Relaxed structures: amorphous SiO2/HfO2 with an oxide layer of 75% Te and 25% Nb

Each slab has the added oxide between SiO2 below and HfO2 above. Learned potentials melted, quenched and relaxed it. DFT then relaxed only its middle, for up to 12 steps.

A slab (Hf24Nb2O113Si24Te6), relaxed in r2SCAN:
169
Lattice="10.5 0 0 0 10.5 0 0 0 30" pbc="T T F"
O 3.003 5.303 5.19
O 2.218 7.992 5.223
O 0.328 6.162 5.423
O 0.389 10.054 5.46
O 3.948 2.685 5.743
Si 1.937 6.441 5.728
O 3.007 0.001 5.753
O 8.006 0.011 5.881
O 9.13 8.247 5.949
Si 4.059 4.326 6.036
O 5.602 4.932 5.97
Si 1.809 9.397 5.985
O 8.254 5.712 6.187
Si 9.46 9.825 6.244
Si 9.542 6.713 6.301
Si 3.913 1.186 6.462
O 5.473 0.71 6.618
Si 6.841 5.403 6.967
Si 6.946 0.243 7.124
O 2.064 6.485 7.353
O 3.537 4.511 7.516
O 1.465 8.93 7.548
O 9.767 10.467 7.734
O 6.519 6.773 7.79
O 10.076 6.903 7.827
O 3.166 1.264 7.908
O 7.048 4.171 8.022
O 6.835 9.361 7.994
O 7.665 1.368 8.075
Si 1.074 7.456 8.188
Si 9.141 1.09 8.75
Si 6.793 7.977 8.849
O 10.055 2.446 8.986
Si 3.46 4.177 9.047
O 2.054 3.398 9.301
O 4.866 3.406 9.265
Si 3.04 0.627 9.422
Si 6.396 3.842 9.468
O 3.537 9.572 9.477
O 1.217 7.329 9.778
O 8.081 7.801 9.834
Si 0.532 3.392 9.888
O 3.552 5.545 9.891
O 5.551 8.024 9.874
O 0.056 4.933 10.066
O 8.936 0.39 10.185
O 1.573 0.645 10.163
O 3.995 1.442 10.428
O 7.043 2.67 10.402
O 6.499 5.19 10.367
Si 4.281 8.662 10.586
Si 0.65 6.239 10.867
O 0.536 2.726 11.364
Si 8.448 7.674 11.422
Si 3.449 5.51 11.518
O 3.495 7.522 11.46
Si 1.184 1.267 11.643
O 9.914 6.995 11.611
Si 8.926 0.218 11.777
Si 3.849 2.233 11.839
O 3.482 3.801 11.75
O 1.835 5.749 11.877
O 4.679 9.575 11.936
Si 6.844 2.5 12.015
Si 6.45 5.427 11.979
O 8.478 9.178 12.099
O 7.363 6.753 12.228
O 10.473 0.398 12.322
O 4.889 5.72 12.389
O 7.917 1.334 12.453
O 2.546 1.474 12.527
O 5.341 2.058 12.499
O 7.032 4.021 12.637
Te 3.995 8.502 13.382
O 2.215 9.14 13.354
O 0.907 6.973 14.416
Te 0.638 8.82 14.565
O 4.495 10.052 14.564
O 9.417 4.606 14.972
O 6.723 5.717 15.282
Te 3.834 5.129 15.635
O 6.63 8.685 15.628
O 1.958 4.743 15.752
Hf 0.221 5.822 15.912
O 3.741 7.001 15.94
O 9.499 7.808 15.868
Te 7.794 4.417 15.961
Te 5.662 10.308 16.017
O 1.645 8.999 16.09
Te 8.002 8.204 16.981
O 4.576 4.711 17.261
O 8.724 5.449 17.296
O 8.233 10.037 17.269
O 4.533 9.698 17.366
O 1.204 0.769 17.517
Hf 2.678 7.894 17.451
O 1.206 6.508 17.572
O 3.369 6.777 19.018
O 2.507 9.171 19.017
Nb 1.144 0.272 19.143
O 6.466 1.244 19.117
O 6.594 4.027 19.082
O 6.499 6.518 19.142
O 9.842 1.354 19.224
O 10.046 4.144 19.167
O 2.897 4.193 19.231
O 6.557 9.255 19.24
O 10.104 9.359 19.194
O 3.099 1.204 19.292
Hf 4.818 5.16 19.351
O 9.917 6.702 19.436
Hf 4.82 0.044 19.495
Hf 1.188 5.244 19.491
Hf 8.238 5.246 19.501
Hf 8.267 10.491 19.474
Hf 6.52 2.629 20.659
Hf 2.966 2.684 20.691
Hf 9.996 2.693 20.715
Hf 6.461 7.813 20.683
Hf 2.962 7.914 20.73
Nb 10.057 8.047 20.742
O 4.772 3.743 20.828
O 4.633 9.044 20.819
O 8.252 3.781 20.947
O 8.36 8.998 20.937
O 1.213 1.295 21.019
O 1.217 3.8 21.007
O 8.166 1.222 21.148
O 1.364 6.472 21.081
O 4.739 6.479 21.116
O 1.171 8.949 21.13
O 4.831 1.238 21.163
O 8.125 6.483 21.165
O 2.983 2.381 22.816
O 6.48 2.382 22.813
O 9.981 2.383 22.814
O 2.983 7.629 22.8
O 6.486 7.632 22.799
O 9.99 7.629 22.797
O 2.986 5.099 22.999
O 6.484 5.103 22.992
O 9.985 5.102 22.997
O 2.984 10.354 23.004
O 6.483 10.356 23.008
O 9.986 10.356 23.001
Hf 1.235 0.97 23.296
Hf 4.734 0.971 23.3
Hf 8.235 0.971 23.297
Hf 1.236 6.217 23.28
Hf 4.735 6.218 23.279
Hf 8.235 6.22 23.278
Hf 2.985 3.635 24.398
Hf 6.484 3.638 24.393
Hf 9.983 3.635 24.395
Hf 2.984 8.878 24.388
Hf 6.485 8.88 24.389
Hf 9.986 8.879 24.385
O 1.23 2.336 24.77
O 4.736 2.339 24.773
O 8.232 2.341 24.769
O 1.235 4.779 24.813
O 4.736 4.784 24.814
O 8.232 4.785 24.812
O 1.234 7.581 24.756
O 4.738 7.586 24.751
O 8.237 7.587 24.751
O 1.234 10.023 24.817
O 4.731 10.027 24.823
O 8.238 10.027 24.818

A slab (Hf24Nb2O113Si24Te6), relaxed in r2SCAN:
169
Lattice="10.5 0 0 0 10.5 0 0 0 30" pbc="T T F"
O 5.545 3.432 5.335
O 0.218 3.483 5.33
O 7.656 1.917 5.404
O 2.867 2.865 5.368
O 0.972 0.906 5.467
O 0.403 8.743 5.524
O 8.999 10.304 5.523
O 10.279 6.094 5.641
O 8.203 4.44 5.739
Si 1.363 2.436 5.857
Si 7.058 3.302 5.952
Si 0.024 10.211 6.045
Si 9.795 4.607 6.091
O 2.228 7.192 6.053
Si 4.264 2.882 6.214
Si 7.805 0.562 6.268
Si 0.621 7.326 6.264
O 6.435 10.212 6.264
O 4.045 9.175 6.514
O 4.459 1.349 6.743
Si 5.028 10.358 7.047
Si 3.308 7.849 7.062
O 4.31 6.599 7.352
O 1.403 2.57 7.479
O 6.815 3.069 7.523
O 4.238 3.925 7.472
O 10.083 4.404 7.702
O 0.079 10.281 7.682
O 8.265 0.832 7.814
O 0.199 7.421 7.848
O 2.075 5.135 7.884
Si 3.682 5.298 8.105
Si 1.043 3.939 8.278
O 2.537 8.238 8.451
O 5.268 10.115 8.626
Si 9.358 0.05 8.735
Si 6.477 3.215 9.056
Si 1.136 7.77 9.124
O 8.659 9.137 9.15
O 6.517 4.794 9.408
O 5.085 2.528 9.537
O 3.926 5.605 9.682
O 1.209 3.587 9.821
O 9.839 0.882 10.04
O 7.622 2.511 9.963
O 1.24 6.472 10.108
O 7.802 6.851 10.231
O 0.651 8.905 10.191
Si 5.194 9.66 10.175
O 4.454 8.226 10.303
Si 7.977 8.45 10.443
Si 6.988 5.553 10.759
Si 4.335 6.697 10.83
O 6.668 9.339 10.771
O 4.515 0.396 11.003
Si 4.674 2.031 11.033
Si 1.742 3.362 11.33
O 3.275 2.785 11.417
O 5.693 6.163 11.522
Si 10.082 1.199 11.626
Si 7.512 2.789 11.559
O 7.719 4.429 11.713
Si 1.623 6.352 11.69
O 8.958 8.536 11.717
Si 0.047 8.816 11.719
O 0.747 2.258 11.937
O 3.172 6.73 11.94
O 5.968 2.418 11.985
O 1.487 4.785 12.102
O 8.686 1.867 12.222
O 0.115 10.32 12.337
O 0.763 7.535 12.45
O 9.518 5.246 14.791
O 5.876 0.609 14.892
O 3.221 1.819 15.002
O 3.394 4.602 14.985
O 0.405 2.855 15.19
Te 4.115 0.18 15.348
Te 9.124 3.512 15.375
Te 8.48 6.961 15.379
Te 7.835 10.372 15.448
Te 2.488 6.48 15.549
O 7.136 8.608 15.525
O 7.07 5.692 15.618
Nb 2.229 3.377 15.743
O 9.738 9.764 15.935
O 1.316 7.986 16.134
O 1.311 5.2 16.226
O 3.536 6.797 17.072
O 4.361 0.233 17.16
O 7.727 0.417 17.189
O 8.921 3.764 17.174
O 8.958 7.156 17.156
Nb 0.589 9.341 17.174
O 1.682 0.264 17.327
O 5.167 4.053 17.26
Te 5.776 5.777 17.273
O 2.442 3.056 17.504
O 7.202 5.494 18.708
O 1.921 8.73 18.818
O 9.906 9.182 18.795
Hf 3.353 0.053 18.951
O 9.733 1.912 19.042
O 7.177 2.057 19.049
Hf 3.438 3.855 19.083
O 2.136 5.482 19.055
O 4.653 5.649 19.108
O 4.495 8.863 19.064
O 7.357 8.93 19.061
Hf 8.282 0.306 19.199
O 4.202 1.934 19.197
Hf 8.532 3.651 19.225
Hf 8.513 7.233 19.223
O 9.712 5.46 19.253
Hf 3.193 7.204 19.364
O 1.741 0.325 20.271
O 1.792 3.442 20.341
Hf 5.774 1.97 20.52
Hf 0.72 5.341 20.506
Hf 5.889 8.95 20.544
Hf 0.625 8.979 20.526
Hf 0.502 1.896 20.576
Hf 5.974 5.459 20.647
O 6.955 0.246 20.744
O 7.084 3.802 20.74
O 7.061 7.139 20.729
O 1.731 7.216 20.824
O 4.464 0.137 20.932
O 4.51 3.795 20.949
O 9.699 7.46 20.889
O 9.714 0.146 20.985
O 9.785 3.655 20.997
O 4.476 7.229 21.042
O 5.628 1.969 22.649
O 0.379 1.97 22.651
O 0.381 5.471 22.652
O 5.631 5.471 22.651
O 0.38 8.969 22.65
O 5.631 8.969 22.651
O 3.102 1.968 22.845
O 8.352 1.967 22.844
O 3.101 5.466 22.846
O 8.353 5.467 22.846
O 3.102 8.965 22.846
O 8.352 8.967 22.846
Hf 4.215 0.217 23.133
Hf 9.466 0.217 23.133
Hf 4.216 3.716 23.134
Hf 9.467 3.716 23.134
Hf 4.217 7.216 23.135
Hf 9.466 7.218 23.134
Hf 1.63 1.965 24.234
Hf 6.879 1.965 24.234
Hf 1.63 5.465 24.237
Hf 6.881 5.465 24.236
Hf 1.63 8.964 24.236
Hf 6.88 8.965 24.234
O 0.334 0.219 24.608
O 5.583 0.22 24.607
O 0.334 3.719 24.608
O 5.584 3.719 24.606
O 0.334 7.221 24.61
O 5.583 7.219 24.61
O 2.775 0.215 24.657
O 8.025 0.215 24.657
O 2.776 3.715 24.66
O 8.026 3.715 24.659
O 2.775 7.213 24.659
O 8.025 7.215 24.658

A slab (Hf24Nb2O113Si24Te6), relaxed in r2SCAN:
169
Lattice="10.5 0 0 0 10.5 0 0 0 30" pbc="T T F"
O 1.528 5.65 5.265
O 10.086 7.745 5.364
O 4.692 8.739 5.406
O 2.846 0.21 5.514
O 0.362 1.265 5.54
O 2.357 2.89 5.466
O 7.409 8.107 5.453
O 3.949 4.829 5.89
Si 0.961 7.053 5.946
O 2.122 8.178 5.885
O 8.904 10.155 5.934
Si 1.901 1.433 6.028
Si 2.369 4.428 6.02
Si 8.849 8.543 6.085
Si 3.306 9.261 6.112
O 8.444 2.309 6.166
O 6.804 4.389 6.178
Si 5.981 8.136 6.216
Si 9.491 1.085 6.386
Si 5.364 5.053 6.66
O 5.612 6.641 6.699
Si 8.04 3.655 6.989
O 9.398 4.539 7.241
O 1.598 4.3 7.475
O 0.579 6.617 7.464
O 6.166 9.104 7.524
O 1.927 1.31 7.661
O 8.875 8.168 7.66
O 3.611 9.394 7.712
O 9.86 1.13 7.973
Si 0.256 5.11 7.979
O 5.057 4.369 8.091
O 7.438 3.297 8.466
Si 4.966 9.235 8.603
Si 0.757 1.27 8.777
Si 6.068 3.77 9.163
Si 8.826 8.182 9.273
O 4.837 7.876 9.493
O 0.074 5.133 9.568
O 5.107 10.468 9.635
O 0.971 2.549 9.739
O 0.799 0.034 9.831
O 5.23 2.558 9.757
O 8.2 9.573 9.809
O 7.859 7.027 9.884
O 10.317 7.994 9.86
O 6.487 4.869 10.221
O 2.439 7.768 10.435
Si 5.504 1.218 10.562
O 7.077 1.167 10.933
Si 3.987 7.587 10.858
Si 7.461 5.892 10.963
Si 0.946 7.832 11.014
Si 10.357 5.175 11.178
Si 7.967 10.353 11.206
Si 1.428 2.739 11.292
Si 0.459 0.061 11.434
O 4.144 6.086 11.444
O 2.941 3.229 11.465
O 8.79 5.171 11.497
O 9.398 0.308 11.769
O 0.573 6.476 11.803
O 0.445 3.86 11.876
O 4.668 1.353 11.966
O 4.521 8.579 11.995
O 0.885 9.12 12.01
O 1.267 1.314 12.062
O 6.612 6.263 12.292
O 7.155 9.413 12.258
O 5.291 3.922 12.447
Si 4.103 2.809 12.525
Si 5.165 5.549 12.6
Te 5.585 9.543 13.375
O 3.538 2.791 14.032
O 4.683 5.763 14.136
O 6.279 8.117 14.431
O 6.646 0.573 14.46
O 9.861 4.444 14.643
O 3.437 8.287 14.813
O 1.898 5.425 14.857
O 9.884 7.138 15.024
Te 8.059 3.955 15.099
O 7.42 5.641 15.52
Hf 3.381 4.053 15.576
Nb 4.82 7.089 15.729
Te 0.324 5.711 15.78
Hf 8.075 7.604 15.993
Te 2.927 9.59 16.132
O 8.114 9.566 16.171
Te 6.953 0.532 16.305
O 4.942 3.136 16.584
O 4.118 5.667 16.595
O 1.911 3.278 16.753
O 8.587 3.395 16.763
O 5.348 10.207 16.784
O 6.188 7.54 16.957
O 1.379 8.899 16.976
O 3.896 8.276 17.164
O 8.935 7.497 17.694
Te 5.142 3.393 18.508
O 10.412 2.133 18.565
O 6.736 2.279 18.588
Nb 1.602 3.293 18.627
O 3.465 2.32 18.67
O 7.196 4.902 18.705
Hf 5.185 8.986 18.711
O 3.339 10.221 18.713
Hf 8.662 3.467 18.846
O 10.442 4.623 18.77
O 2.753 4.845 18.768
O 7.023 10.146 18.754
Hf 1.793 8.884 19.098
O 10.343 9.743 19.057
Hf 8.505 8.724 19.222
O 3.693 7.81 19.642
O 6.544 7.777 19.583
O 1.285 7.16 19.901
Hf 10.36 0.88 20.265
Hf 3.455 1.007 20.341
Hf 6.835 0.968 20.347
O 8.612 2.033 20.332
O 1.642 2.065 20.293
Hf 3.201 6.014 20.319
Hf 6.991 5.999 20.325
Hf 10.366 5.847 20.397
O 5.143 2.158 20.529
O 8.834 7.2 20.46
O 5.087 5.264 20.724
O 5.136 10.089 20.659
O 8.641 4.657 20.798
O 1.703 10.054 20.803
O 1.568 4.798 20.939
O 8.562 10.081 20.866
O 3.363 0.741 22.477
O 6.865 0.743 22.477
O 10.362 0.742 22.475
O 3.364 5.991 22.472
O 6.863 5.993 22.474
O 10.365 5.99 22.475
O 3.366 3.464 22.672
O 6.865 3.466 22.67
O 10.367 3.465 22.671
O 3.366 8.714 22.672
O 6.865 8.716 22.671
O 10.37 8.716 22.673
Hf 1.616 4.579 22.959
Hf 5.116 4.58 22.958
Hf 8.616 4.58 22.957
Hf 1.618 9.829 22.962
Hf 5.116 9.83 22.962
Hf 8.617 9.829 22.959
Hf 3.366 1.994 24.061
Hf 6.866 1.994 24.06
Hf 10.366 1.993 24.06
Hf 3.365 7.242 24.059
Hf 6.865 7.244 24.059
Hf 10.367 7.243 24.059
O 1.614 0.701 24.432
O 5.116 0.701 24.432
O 8.616 0.697 24.432
O 5.114 5.95 24.429
O 8.615 5.948 24.429
O 1.618 5.951 24.429
O 1.616 3.142 24.489
O 5.116 3.141 24.486
O 8.616 3.139 24.482
O 1.617 8.391 24.491
O 5.116 8.391 24.487
O 8.617 8.388 24.483

A slab (Hf24Nb2O113Si24Te6), relaxed in r2SCAN:
169
Lattice="10.5 0 0 0 10.5 0 0 0 30" pbc="T T F"
O 2.196 9.582 5.208
O 3.457 1.497 5.347
O 4.907 9.695 5.367
O 2.229 6.995 5.493
O 3.56 4.339 5.59
O 10.252 8.343 5.723
Si 3.481 10.419 5.778
Si 1.383 8.343 5.927
O 7.583 8.795 5.978
Si 3.714 2.834 6.277
Si 2.72 5.62 6.257
Si 6.082 9.27 6.443
O 10.402 2.577 6.488
O 9.355 0.16 6.563
O 1.267 4.969 6.578
Si 9.071 9.065 6.634
O 5.261 2.635 6.797
O 6.335 0.138 7.258
Si 9.438 1.567 7.344
Si 0.986 3.529 7.252
O 5.471 8.047 7.307
O 2.467 2.821 7.374
O 3.37 10.364 7.419
O 7.912 2.169 7.497
O 3.667 6.087 7.503
O 1.453 8.596 7.533
Si 6.341 1.71 7.614
O 9.073 8.654 8.223
Si 4.519 7.212 8.316
Si 2.511 9.425 8.437
O 0.241 3.894 8.625
O 10.253 1.353 8.738
O 9.43 6.233 8.963
O 3.45 8.221 9.027
O 5.929 2.001 9.135
O 5.374 6.654 9.546
Si 9.04 7.694 9.537
O 1.542 10.044 9.529
Si 10.446 5.133 9.605
O 1.395 5.951 9.715
Si 0.367 0.581 10.024
O 7.601 7.875 10.24
Si 5.861 1.767 10.718
O 10.188 7.87 10.743
O 9.536 10.412 10.679
Si 6.162 7.341 10.802
O 4.625 0.746 10.969
Te 1.506 7.346 10.991
O 9.936 4.735 11.065
O 7.086 0.81 11.186
O 1.234 1.235 11.238
O 9.104 2.385 11.248
O 5.761 3.22 11.441
O 5.323 8.601 11.431
Si 8.622 0.896 11.614
O 6.511 6.128 11.808
Si 4.628 9.987 12.012
Si 9.356 3.686 12.191
O 3.014 9.787 12.172
O 4.048 5.275 12.279
O 1.448 6.099 12.375
Si 1.836 0.374 12.524
O 7.959 4.182 12.832
Te 5.96 4.596 12.819
O 0.656 9.905 13.072
O 8.802 0.564 13.168
Si 2.786 5.519 13.245
O 10.39 3.305 13.365
O 5.331 10.447 13.376
O 2.242 1.453 13.626
O 2.276 4.187 13.96
O 8.503 6.73 14.032
Si 9.949 10.34 14.093
O 2.988 6.697 14.3
Te 7.44 8.297 14.468
Nb 1.291 2.76 14.708
O 5.871 6.839 14.658
O 9.275 9.039 14.703
Si 5.224 0.537 14.922
O 5.081 2.136 15.023
O 0.064 0.927 15.149
Te 9.107 5.467 15.357
O 6.634 0.033 15.623
O 3.963 10.253 15.565
Si 2.528 6.861 15.848
O 4.706 4.738 15.889
O 7.423 4.966 15.989
O 1.659 8.226 15.997
O 2.511 2.665 16.211
O 0.088 3.225 16.208
O 7.346 8.048 16.319
O 1.793 5.571 16.414
Te 5.776 6.187 16.456
O 9.602 6.626 16.725
O 3.879 7.361 16.666
Hf 4.463 2.965 16.828
Hf 2.949 9.355 16.951
O 9.027 10.069 17.096
Hf 10.198 1.192 17.239
Nb 7.059 0.579 17.526
O 5.267 1.208 17.533
O 8.277 1.976 17.453
Hf 1.33 4.143 17.742
O 1.397 10.45 17.655
Hf 8.844 8.154 17.831
O 5.887 3.768 18.197
O 3.214 3.886 18.487
O 0.534 2.461 18.627
O 7.493 7.114 18.785
O 3.18 8.881 18.923
O 7.34 9.786 18.871
O 0.364 5.151 19.101
O 10.468 7.991 19.139
O 9.931 0.296 19.587
O 6.807 1.516 19.629
Hf 1.228 9.673 19.606
Te 6.874 3.404 19.724
O 5.079 6.105 20.266
Hf 3.608 4.501 20.403
O 2.475 6.116 20.408
Hf 0.291 6.493 20.512
Hf 3.786 7.725 20.501
Hf 8.141 0.211 20.61
O 1.826 0.693 20.63
Hf 0.466 2.057 20.593
Hf 7.173 7.066 20.688
O 5.374 3.417 20.918
O 1.944 3.452 21.04
O 8.915 6.127 20.953
O 8.528 8.76 21.029
O 8.972 2.122 21.106
O 1.833 8.384 21.066
O 5.564 8.501 21.052
O 0.198 4.877 22.673
O 3.697 4.875 22.674
O 7.2 4.877 22.674
O 0.198 10.125 22.655
O 3.695 10.124 22.655
O 7.197 10.124 22.657
O 0.199 2.354 22.864
O 3.702 2.351 22.863
O 7.201 2.353 22.865
O 0.198 7.598 22.856
O 3.699 7.599 22.858
O 7.199 7.598 22.857
Hf 1.949 8.716 23.14
Hf 5.449 8.715 23.14
Hf 8.949 8.714 23.14
Hf 1.951 3.467 23.16
Hf 5.45 3.467 23.16
Hf 8.95 3.469 23.16
Hf 0.2 0.879 24.243
Hf 3.7 0.877 24.243
Hf 7.201 0.879 24.244
Hf 0.199 6.135 24.253
Hf 3.699 6.136 24.254
Hf 7.198 6.135 24.254
O 1.947 4.843 24.628
O 5.449 4.843 24.628
O 8.948 4.843 24.629
O 1.95 10.09 24.608
O 5.448 10.09 24.607
O 8.952 10.088 24.608
O 1.95 2.029 24.679
O 5.452 2.028 24.682
O 8.95 2.027 24.681
O 1.948 7.285 24.673
O 5.449 7.285 24.675
O 8.948 7.284 24.675

A slab (Hf24Nb2O113Si24Te6), relaxed in r2SCAN:
169
Lattice="10.5 0 0 0 10.5 0 0 0 30" pbc="T T F"
O 2.8 1.732 5.138
O 3.78 4.45 5.231
O 2.109 9.531 5.37
O 5.702 6.305 5.486
O 2.849 6.98 5.563
Si 3.501 2.99 5.92
Si 4.111 5.93 5.882
O 8.087 7.658 5.956
Si 2.239 0.499 6.069
Si 1.842 8.138 6.212
O 0.204 7.961 6.268
O 4.866 2.257 6.41
O 8.111 5.045 6.359
Si 7.133 6.383 6.358
O 0.777 1.049 6.495
O 9.102 10.183 6.474
Si 9.228 8.556 6.726
O 8.94 2.442 6.783
Si 9.775 1.052 7.083
O 2.535 3.349 7.185
O 3.264 0.193 7.35
Si 8.142 3.76 7.384
O 4.159 5.885 7.506
O 6.579 3.515 7.662
O 2.259 8.384 7.781
Si 5.511 2.351 7.885
O 6.653 6.576 7.9
O 4.837 8.443 7.914
Si 3.508 9.333 8.244
Si 5.133 6.892 8.349
O 8.918 8.432 8.316
O 6.283 1.079 8.53
O 9.939 0.973 8.703
Si 2.794 3.078 8.754
O 8.663 4.085 8.895
O 4.367 2.756 8.953
O 1.912 1.717 9.165
Si 0.666 0.805 9.729
O 3.356 9.79 9.745
O 2.408 4.254 9.768
Si 9.224 9.153 9.823
O 5.088 6.546 9.922
O 0.321 9.691 9.915
O 7.973 10.198 10.017
Si 6.79 0.804 10.054
O 7.207 2.209 10.689
Te 8.552 3.725 10.789
O 5.503 0.288 10.924
O 7.051 4.924 10.958
O 0.527 1.418 11.23
Si 5.621 5.644 11.177
Si 4.055 10.12 11.153
Si 2.853 4.382 11.329
O 9.856 5.322 11.313
O 9.139 8.36 11.276
O 4.448 4.563 11.495
O 4.235 8.691 11.841
O 2.011 5.59 11.947
O 2.957 0.509 11.951
O 2.477 3.03 12.139
Si 1.781 1.585 12.248
Si 0.451 5.686 12.414
O 5.716 6.611 12.471
Si 9.684 8.325 12.824
O 0.357 7.221 12.922
O 8.721 2.748 13.03
Si 5.161 8.028 12.98
O 6.444 9.024 13.213
O 10.229 9.773 13.374
O 0.37 4.647 13.717
O 1.202 1.416 13.752
O 4.952 0.515 13.854
O 8.609 7.898 13.977
Te 6.81 0.089 14.24
O 8.225 5.167 14.208
O 4.26 8.015 14.305
Te 9.362 3.691 14.445
Si 0.619 0.059 14.495
Te 4.675 2.422 14.734
O 1.92 9.7 14.904
O 6.477 2.163 15.084
Nb 8.033 6.737 15.41
Hf 3.791 9.555 15.387
O 6.336 6.842 15.512
O 10.317 0.533 15.834
O 3.787 1.179 15.947
O 6.164 9.947 15.938
O 4.413 3.549 16.449
O 8.568 5.175 16.745
O 8.662 7.942 16.906
O 3.551 8.702 17.091
Te 3.674 5.339 17.27
O 1.801 2.108 17.519
Hf 0.205 1.145 17.733
Te 7.074 0.294 17.821
Hf 3.746 2.052 17.823
O 5.689 1.507 17.894
O 9.477 2.858 17.851
O 5.228 5.886 18.013
Nb 8.895 4.537 18.421
O 2.483 6.507 18.482
Si 8.797 7.527 18.453
O 0.978 9.876 18.54
O 10.04 6.413 18.579
O 3.455 4.007 18.765
O 6.452 9.335 18.795
O 7.644 6.475 18.908
Hf 2.823 8.801 18.859
O 3.525 0.36 19.084
O 7.45 3.91 19.498
O 9.049 8.766 19.495
O 7.514 1.001 19.706
Hf 1.127 6.155 19.836
O 0.081 1.289 19.877
O 10.433 4.377 19.908
Hf 5.769 6.758 19.854
O 4.258 8.033 19.934
O 1.251 8.01 20.33
Hf 0.207 9.793 20.522
O 5.03 2.506 20.804
Hf 7.282 9.544 20.818
Hf 7.176 2.569 20.873
Hf 3.733 4.062 20.922
Hf 3.747 0.818 20.992
O 6.923 7.691 21.044
O 2.418 2.482 21.054
Hf 0.309 2.831 21.11
O 5.278 5.328 21.22
O 2.089 5.221 21.359
O 1.99 10.415 21.422
O 5.567 0.031 21.46
O 9.021 10.287 21.527
O 8.954 2.628 21.637
O 0.255 3.932 23.074
O 3.756 3.931 23.071
O 7.256 3.93 23.073
O 0.254 9.182 23.071
O 3.756 9.18 23.072
O 7.255 9.181 23.072
O 0.256 1.209 23.268
O 3.756 1.207 23.267
O 7.256 1.208 23.269
O 0.257 6.46 23.265
O 3.756 6.458 23.269
O 7.257 6.457 23.269
Hf 2.005 0.096 23.553
Hf 5.506 0.095 23.556
Hf 9.005 0.096 23.556
Hf 2.005 5.346 23.556
Hf 5.506 5.346 23.556
Hf 9.007 5.345 23.556
Hf 0.256 2.681 24.657
Hf 3.756 2.681 24.655
Hf 7.256 2.683 24.657
Hf 0.256 7.93 24.654
Hf 3.756 7.931 24.656
Hf 7.257 7.93 24.656
O 2.009 3.976 25.029
O 5.502 3.976 25.029
O 9.003 3.977 25.031
O 2.004 9.226 25.027
O 5.505 9.225 25.029
O 9.005 9.226 25.029
O 2.005 1.535 25.079
O 5.506 1.535 25.08
O 9.006 1.537 25.081
O 2.005 6.785 25.081
O 5.507 6.785 25.081
O 9.008 6.785 25.081
